Relaxed surfaces of Ni2O3 (R-3c)

Miller indices refer to the conventional cell with roughly a = 5.0 Å, c = 13.4 Å. A slab's termination, or an adsorbate's site, needn't be the most stable one. Unless it was free, the lattice is the bulk crystal's, which may come from another functional.

A (01-12) slab with O added as an adsorbate (24 Ni and 37 O atoms, net moment 24 μB), relaxed in r2SCAN with the first 32 atoms held:
61
Lattice="4.8423 5.2006 0 -4.8423 5.2006 0 0 0 23.2062" pbc="T T F"
O 0.742 3.362 5.816
O -3.163 5.963 5.816
O 1.679 5.963 5.816
O 0.742 8.563 5.816
Ni 0.06 1.612 6.173
Ni -2.482 4.212 6.173
Ni 2.361 4.212 6.173
Ni 0.06 6.813 6.173
O -1.484 2.679 6.732
O -0.938 5.279 6.732
O 3.905 5.279 6.732
O -1.484 7.879 6.732
Ni 0.01 3.795 7.492
Ni -2.431 6.395 7.492
Ni 2.412 6.395 7.492
Ni 0.01 8.996 7.492
O 0.754 2.086 7.969
O -3.175 4.687 7.969
O 1.667 4.687 7.969
O 0.754 7.287 7.969
O -0.747 3.793 9.257
O -1.674 6.393 9.257
O 3.168 6.393 9.257
O -0.747 8.993 9.257
Ni -0.002 2.029 9.683
Ni -2.419 4.629 9.683
Ni 2.423 4.629 9.683
Ni -0.002 7.229 9.683
O 1.479 3.119 10.353
O -3.9 5.72 10.353
O 0.942 5.72 10.353
O 1.479 8.32 10.353
Ni -0.002 4.196 11.013
Ni 2.432 6.812 11.015
Ni 0.004 9.409 11.031
Ni -2.435 6.808 11.082
O -1.667 5.031 11.41
O 3.175 5.051 11.43
O -0.744 7.635 11.431
O -0.733 2.432 11.46
O 0.729 4.137 12.723
O 1.684 6.73 12.727
O 0.77 9.315 12.762
O -3.217 6.728 12.899
Ni -2.433 4.991 13.228
Ni 2.406 5.047 13.174
Ni -0.007 7.579 13.166
Ni 0.011 2.435 13.266
O -1.512 8.77 13.822
O -1.461 3.494 13.96
O -1.008 6.127 13.987
O 3.937 6.139 14.027
Ni 0.042 4.645 14.524
Ni 2.347 7.179 14.544
Ni -2.435 7.398 14.639
Ni -0.009 9.686 14.551
O 0.735 2.988 14.93
O 1.671 5.448 14.869
O 0.645 7.943 14.862
O -3.193 4.976 15.199
O -3.087 6.165 15.803

A (01-12) slab with O added as an adsorbate (24 Ni and 37 O atoms, net moment 24.1 μB), relaxed in r2SCAN with the first 32 atoms held:
61
Lattice="4.8423 5.2006 0 -4.8423 5.2006 0 0 0 23.2062" pbc="T T F"
O 0.742 3.362 5.816
O -3.163 5.963 5.816
O 1.679 5.963 5.816
O 0.742 8.563 5.816
Ni 0.06 1.612 6.173
Ni -2.482 4.212 6.173
Ni 2.361 4.212 6.173
Ni 0.06 6.813 6.173
O -1.484 2.679 6.732
O -0.938 5.279 6.732
O 3.905 5.279 6.732
O -1.484 7.879 6.732
Ni 0.01 3.795 7.492
Ni -2.431 6.395 7.492
Ni 2.412 6.395 7.492
Ni 0.01 8.996 7.492
O 0.754 2.086 7.969
O -3.175 4.687 7.969
O 1.667 4.687 7.969
O 0.754 7.287 7.969
O -0.747 3.793 9.257
O -1.674 6.393 9.257
O 3.168 6.393 9.257
O -0.747 8.993 9.257
Ni -0.002 2.029 9.683
Ni -2.419 4.629 9.683
Ni 2.423 4.629 9.683
Ni -0.002 7.229 9.683
O 1.479 3.119 10.353
O -3.9 5.72 10.353
O 0.942 5.72 10.353
O 1.479 8.32 10.353
Ni 0 4.219 11.047
Ni -2.424 6.81 11.018
Ni 2.424 6.806 11.024
Ni -0.004 9.41 11.024
O -1.687 5.053 11.442
O -0.75 7.641 11.443
O -0.746 2.446 11.454
O 3.161 5.04 11.454
O 1.673 6.744 12.74
O -3.186 6.758 12.73
O 0.757 9.343 12.735
O 0.729 4.179 12.825
Ni 0.014 2.434 13.216
Ni -2.429 5.026 13.197
Ni 2.414 5.033 13.222
Ni 0.013 7.628 13.202
O -0.946 6.136 13.922
O -1.472 3.524 13.95
O 3.91 6.127 13.965
O -1.478 8.74 13.974
Ni -2.465 7.191 14.536
Ni 2.366 7.214 14.55
Ni 0.064 9.802 14.534
Ni 0.048 4.598 14.607
O 0.748 2.81 14.885
O -3.153 5.443 14.869
O 1.702 5.445 14.883
O 0.738 8.058 14.877
O -0.519 4.818 16.218

A (01-12) slab with O2H added as an adsorbate (1 H, 24 Ni and 38 O atoms, net moment 23 μB), relaxed in r2SCAN with the first 32 atoms held:
63
Lattice="4.8423 5.2006 0 -4.8423 5.2006 0 0 0 23.2062" pbc="T T F"
O 0.742 3.362 5.816
O -3.163 5.963 5.816
O 1.679 5.963 5.816
O 0.742 8.563 5.816
Ni 0.06 1.612 6.173
Ni -2.482 4.212 6.173
Ni 2.361 4.212 6.173
Ni 0.06 6.813 6.173
O -1.484 2.679 6.732
O -0.938 5.279 6.732
O 3.905 5.279 6.732
O -1.484 7.879 6.732
Ni 0.01 3.795 7.492
Ni -2.431 6.395 7.492
Ni 2.412 6.395 7.492
Ni 0.01 8.996 7.492
O 0.754 2.086 7.969
O -3.175 4.687 7.969
O 1.667 4.687 7.969
O 0.754 7.287 7.969
O -0.747 3.793 9.257
O -1.674 6.393 9.257
O 3.168 6.393 9.257
O -0.747 8.993 9.257
Ni -0.002 2.029 9.683
Ni -2.419 4.629 9.683
Ni 2.423 4.629 9.683
Ni -0.002 7.229 9.683
O 1.479 3.119 10.353
O -3.9 5.72 10.353
O 0.942 5.72 10.353
O 1.479 8.32 10.353
Ni -0.01 4.205 11.024
Ni -2.421 6.814 11.046
Ni 2.423 6.808 11.023
Ni 0.009 9.413 11.022
O -0.747 2.433 11.448
O 3.169 5.04 11.431
O -0.728 7.647 11.431
O -1.682 5.046 11.463
O 0.729 4.14 12.735
O 1.663 6.735 12.743
O 0.766 9.38 12.749
O -3.161 6.759 12.811
Ni -0.006 2.424 13.218
Ni 2.404 5.018 13.184
Ni -2.451 5.05 13.245
Ni 0.019 7.621 13.18
O -1.485 8.709 13.827
O -1.513 3.538 13.966
O -0.965 6.129 13.966
O 3.889 6.133 13.989
Ni 0.027 4.604 14.538
Ni 2.357 7.196 14.539
Ni -2.459 7.266 14.581
Ni 0.015 9.759 14.582
O 0.713 2.87 14.874
O -3.177 5.443 14.912
O 1.678 5.423 14.926
O 0.73 8.018 14.86
H 2.601 4.48 15.977
O 3.382 3.945 16.332
O -1.857 7.825 16.279

A (01-12) slab with H added as an adsorbate (1 H, 24 Ni and 36 O atoms, net moment 25 μB), relaxed in r2SCAN with the first 32 atoms held:
61
Lattice="4.8423 5.2006 0 -4.8423 5.2006 0 0 0 23.2062" pbc="T T F"
O 0.742 3.362 5.816
O -3.163 5.963 5.816
O 1.679 5.963 5.816
O 0.742 8.563 5.816
Ni 0.06 1.612 6.173
Ni -2.482 4.212 6.173
Ni 2.361 4.212 6.173
Ni 0.06 6.813 6.173
O -1.484 2.679 6.732
O -0.938 5.279 6.732
O 3.905 5.279 6.732
O -1.484 7.879 6.732
Ni 0.01 3.795 7.492
Ni -2.431 6.395 7.492
Ni 2.412 6.395 7.492
Ni 0.01 8.996 7.492
O 0.754 2.086 7.969
O -3.175 4.687 7.969
O 1.667 4.687 7.969
O 0.754 7.287 7.969
O -0.747 3.793 9.257
O -1.674 6.393 9.257
O 3.168 6.393 9.257
O -0.747 8.993 9.257
Ni -0.002 2.029 9.683
Ni -2.419 4.629 9.683
Ni 2.423 4.629 9.683
Ni -0.002 7.229 9.683
O 1.479 3.119 10.353
O -3.9 5.72 10.353
O 0.942 5.72 10.353
O 1.479 8.32 10.353
Ni -0.001 4.2 11.012
Ni 2.424 6.811 11.022
Ni -0.001 9.409 11.036
Ni -2.424 6.806 11.051
O -1.662 5.03 11.392
O 3.166 5.045 11.445
O -0.745 2.438 11.453
O -0.746 7.638 11.455
O 0.737 4.134 12.728
O 1.663 6.738 12.737
O -3.201 6.735 12.798
O 0.753 9.339 12.772
Ni -0.002 2.433 13.237
Ni -2.433 5.008 13.199
Ni 2.401 5.031 13.198
Ni 0.004 7.616 13.216
O -1.494 8.753 13.93
O -1.5 3.539 14.013
O -0.953 6.118 13.979
O 3.894 6.151 13.986
Ni 0.054 4.612 14.525
Ni 2.347 7.187 14.541
Ni -2.475 7.264 14.565
Ni 0.003 9.771 14.555
O 0.726 2.912 14.916
O 1.67 5.444 14.887
O 0.723 8.032 14.92
O -3.285 5.528 15.173
H -2.763 4.98 15.771

A (01-12) slab with N added as an adsorbate (1 N, 24 Ni and 36 O atoms, net moment 21 μB), relaxed in r2SCAN with the first 32 atoms held:
61
Lattice="4.8423 5.2006 0 -4.8423 5.2006 0 0 0 23.2062" pbc="T T F"
O 0.742 3.362 5.816
O -3.163 5.963 5.816
O 1.679 5.963 5.816
O 0.742 8.563 5.816
Ni 0.06 1.612 6.173
Ni -2.482 4.212 6.173
Ni 2.361 4.212 6.173
Ni 0.06 6.813 6.173
O -1.484 2.679 6.732
O -0.938 5.279 6.732
O 3.905 5.279 6.732
O -1.484 7.879 6.732
Ni 0.01 3.795 7.492
Ni -2.431 6.395 7.492
Ni 2.412 6.395 7.492
Ni 0.01 8.996 7.492
O 0.754 2.086 7.969
O -3.175 4.687 7.969
O 1.667 4.687 7.969
O 0.754 7.287 7.969
O -0.747 3.793 9.257
O -1.674 6.393 9.257
O 3.168 6.393 9.257
O -0.747 8.993 9.257
Ni -0.002 2.029 9.683
Ni -2.419 4.629 9.683
Ni 2.423 4.629 9.683
Ni -0.002 7.229 9.683
O 1.479 3.119 10.353
O -3.9 5.72 10.353
O 0.942 5.72 10.353
O 1.479 8.32 10.353
Ni 0.001 4.211 11.031
Ni -2.421 6.81 11.022
Ni 2.424 6.81 11.024
Ni -0.003 9.409 11.021
O -1.676 5.046 11.445
O 3.166 5.043 11.449
O -0.746 7.642 11.446
O -0.743 2.449 11.452
O 1.669 6.749 12.739
O -3.179 6.757 12.735
O 0.755 9.349 12.731
O 0.738 4.165 12.767
Ni 0.012 2.446 13.216
Ni -2.431 5.036 13.206
Ni 2.406 5.035 13.21
Ni 0.013 7.635 13.208
O -1.475 3.545 13.966
O -0.938 6.145 13.953
O 3.906 6.147 13.967
O -1.48 8.75 13.965
Ni -2.474 7.213 14.537
Ni 2.359 7.219 14.543
Ni 0.058 9.817 14.527
Ni 0.04 4.615 14.609
O 0.736 2.847 14.888
O 1.688 5.445 14.879
O -3.166 5.46 14.876
O 0.735 8.071 14.882
N -0.489 4.836 16.29

A (01-12) slab with N added as an adsorbate (1 N, 24 Ni and 36 O atoms, net moment 25 μB), relaxed in r2SCAN with the first 32 atoms held:
61
Lattice="4.8423 5.2006 0 -4.8423 5.2006 0 0 0 23.2062" pbc="T T F"
O 0.742 3.362 5.816
O -3.163 5.963 5.816
O 1.679 5.963 5.816
O 0.742 8.563 5.816
Ni 0.06 1.612 6.173
Ni -2.482 4.212 6.173
Ni 2.361 4.212 6.173
Ni 0.06 6.813 6.173
O -1.484 2.679 6.732
O -0.938 5.279 6.732
O 3.905 5.279 6.732
O -1.484 7.879 6.732
Ni 0.01 3.795 7.492
Ni -2.431 6.395 7.492
Ni 2.412 6.395 7.492
Ni 0.01 8.996 7.492
O 0.754 2.086 7.969
O -3.175 4.687 7.969
O 1.667 4.687 7.969
O 0.754 7.287 7.969
O -0.747 3.793 9.257
O -1.674 6.393 9.257
O 3.168 6.393 9.257
O -0.747 8.993 9.257
Ni -0.002 2.029 9.683
Ni -2.419 4.629 9.683
Ni 2.423 4.629 9.683
Ni -0.002 7.229 9.683
O 1.479 3.119 10.353
O -3.9 5.72 10.353
O 0.942 5.72 10.353
O 1.479 8.32 10.353
Ni 2.418 6.787 11.013
Ni 0.003 9.409 11.017
Ni -0.001 4.204 11.064
Ni -2.426 6.82 11.057
O -0.777 2.426 11.389
O -1.682 5.043 11.448
O 3.172 5.023 11.444
O -0.734 7.65 11.437
O 1.696 6.698 12.733
O 0.78 9.326 12.73
O 0.753 4.071 12.849
O -3.206 6.778 12.831
Ni -0.001 2.374 13.181
Ni -2.414 4.997 13.198
Ni 2.436 4.988 13.235
Ni 0.035 7.612 13.175
O -0.94 6.133 13.837
O -0.849 0.936 14.049
O -1.415 3.438 13.988
O -1.437 8.727 13.976
Ni 2.4 7.162 14.537
Ni 0.106 9.752 14.542
Ni 0.028 4.714 14.565
Ni -2.409 7.149 14.653
O -3.101 5.344 14.915
O 1.719 5.472 14.931
O 0.769 7.997 14.868
N 1.565 2.69 15.931
O 0.592 3.334 16.075

A (10-17) slab (24 Ni and 36 O atoms, net moment 26.4 μB), relaxed in r2SCAN:
60
Lattice="4.8423 0 0 -2.4212 10.7227 0 0 0 25.1278" pbc="T T F"
O 3.367 1.287 7.176
O 0.839 2.351 7.508
Ni 0.012 3.965 7.741
Ni -0.049 0.765 8.096
O 3.068 3.876 8.141
O 1.794 9.701 8.325
Ni 2.423 2.151 8.457
O 0.869 5.255 8.729
O 1.633 0.526 8.972
O 3.239 6.351 9.203
Ni 2.452 8.066 9.179
Ni 0.126 9.601 9.208
O 3.844 1.693 9.577
Ni 2.393 4.727 9.684
O 0.677 7.791 9.863
O 1.684 2.972 10.008
Ni -0.031 6.053 10.143
O -1.44 9.058 10.468
O -0.836 4.458 10.663
Ni 2.405 1.176 10.816
Ni -0.017 2.707 10.877
O 0.783 10.127 11.018
O 1.473 5.53 11.148
Ni 0.009 8.488 11.532
O 0.692 0.902 11.638
O -0.687 6.761 11.762
Ni 2.434 9.875 11.88
O 3.356 2.157 12.205
O 1.649 8.239 12.429
Ni 0.006 5.007 12.543
Ni 2.416 6.473 12.585
O 0.773 3.241 12.698
O -0.935 9.324 12.923
Ni -0.013 1.605 13.248
O 3.109 4.719 13.366
O 1.729 10.578 13.49
Ni 2.412 2.993 13.596
O 0.948 5.951 13.98
O 1.638 1.353 14.11
Ni 2.439 8.774 14.251
Ni 0.016 10.304 14.311
O -1.585 7.023 14.465
O 3.862 2.422 14.66
Ni 2.452 5.428 14.985
O 0.737 8.509 15.119
O 1.744 3.69 15.264
Ni 0.028 6.754 15.444
O -1.422 9.787 15.55
Ni 2.295 1.88 15.92
Ni -0.03 3.415 15.949
O -0.818 5.129 15.925
O 3.21 0.231 16.156
O 1.552 6.226 16.398
Ni -0.002 9.33 16.671
O 0.627 1.779 16.802
O -0.647 7.605 16.986
Ni -2.372 10.715 17.031
Ni 2.409 7.516 17.387
O 1.582 9.129 17.62
O -0.946 10.193 17.952

A (01-12) slab with S added as an adsorbate (24 Ni, 36 O and 1 S atoms, net moment 26 μB), relaxed in r2SCAN with the first 32 atoms held:
61
Lattice="4.8423 5.2006 0 -4.8423 5.2006 0 0 0 23.2062" pbc="T T F"
O 0.742 3.362 5.816
O -3.163 5.963 5.816
O 1.679 5.963 5.816
O 0.742 8.563 5.816
Ni 0.06 1.612 6.173
Ni -2.482 4.212 6.173
Ni 2.361 4.212 6.173
Ni 0.06 6.813 6.173
O -1.484 2.679 6.732
O -0.938 5.279 6.732
O 3.905 5.279 6.732
O -1.484 7.879 6.732
Ni 0.01 3.795 7.492
Ni -2.431 6.395 7.492
Ni 2.412 6.395 7.492
Ni 0.01 8.996 7.492
O 0.754 2.086 7.969
O -3.175 4.687 7.969
O 1.667 4.687 7.969
O 0.754 7.287 7.969
O -0.747 3.793 9.257
O -1.674 6.393 9.257
O 3.168 6.393 9.257
O -0.747 8.993 9.257
Ni -0.002 2.029 9.683
Ni -2.419 4.629 9.683
Ni 2.423 4.629 9.683
Ni -0.002 7.229 9.683
O 1.479 3.119 10.353
O -3.9 5.72 10.353
O 0.942 5.72 10.353
O 1.479 8.32 10.353
Ni 2.415 6.799 11.01
Ni 0.007 9.413 11.041
Ni 0.007 4.191 11.05
Ni -2.429 6.812 11.1
O -0.768 2.432 11.398
O -1.656 5.035 11.399
O 3.161 5.039 11.429
O -0.726 7.646 11.437
O 1.664 6.703 12.73
O 0.753 4.062 12.833
O 0.778 9.329 12.807
O -3.239 6.665 12.954
Ni -0.036 2.356 13.213
Ni -2.409 4.928 13.183
Ni 2.407 4.998 13.185
Ni 0.027 7.594 13.174
O -1.485 8.705 13.782
O -0.984 6.089 13.909
O 3.879 6.121 13.981
O -1.48 3.459 14.06
Ni 2.357 7.125 14.547
Ni 0.059 4.646 14.577
Ni -2.291 7.234 14.618
Ni -0.031 9.712 14.605
O 1.724 5.413 14.914
O 0.721 7.928 14.887
O 1.058 2.687 15.675
O -4.207 5.383 16.221
S -3.325 6.584 16.417

A (01-12) slab (24 Ni and 36 O atoms, net moment 24 μB), relaxed in r2SCAN with the first 32 atoms held:
60
Lattice="4.8423 5.2006 0 -4.8423 5.2006 0 0 0 23.2062" pbc="T T F"
O 0.742 3.362 5.816
O -3.163 5.963 5.816
O 1.679 5.963 5.816
O 0.742 8.563 5.816
Ni 0.06 1.612 6.173
Ni -2.482 4.212 6.173
Ni 2.361 4.212 6.173
Ni 0.06 6.813 6.173
O -1.484 2.679 6.732
O -0.938 5.279 6.732
O 3.905 5.279 6.732
O -1.484 7.879 6.732
Ni 0.01 3.795 7.492
Ni -2.431 6.395 7.492
Ni 2.412 6.395 7.492
Ni 0.01 8.996 7.492
O 0.754 2.086 7.969
O -3.175 4.687 7.969
O 1.667 4.687 7.969
O 0.754 7.287 7.969
O -0.747 3.793 9.257
O -1.674 6.393 9.257
O 3.168 6.393 9.257
O -0.747 8.993 9.257
Ni -0.002 2.029 9.683
Ni -2.419 4.629 9.683
Ni 2.423 4.629 9.683
Ni -0.002 7.229 9.683
O 1.479 3.119 10.353
O -3.9 5.72 10.353
O 0.942 5.72 10.353
O 1.479 8.32 10.353
Ni -0.004 4.21 11.023
Ni -2.421 6.808 11.022
Ni 2.421 6.809 11.022
Ni -0.004 9.411 11.023
O -0.75 2.443 11.449
O -0.751 7.643 11.448
O -1.679 5.044 11.45
O 3.164 5.045 11.45
O 0.748 4.15 12.736
O -3.179 6.751 12.735
O 1.663 6.752 12.735
O 0.747 9.351 12.736
Ni 0.004 2.44 13.213
Ni -2.437 5.042 13.214
Ni 2.405 5.042 13.214
Ni 0.004 7.641 13.213
O -1.491 3.559 13.974
O -0.943 6.158 13.974
O 3.899 6.157 13.973
O -1.491 8.758 13.974
Ni 0.054 4.624 14.534
Ni -2.487 7.224 14.533
Ni 2.354 7.226 14.533
Ni 0.053 9.824 14.533
O 0.735 2.873 14.889
O -3.17 5.475 14.888
O 1.673 5.474 14.889
O 0.735 8.075 14.889
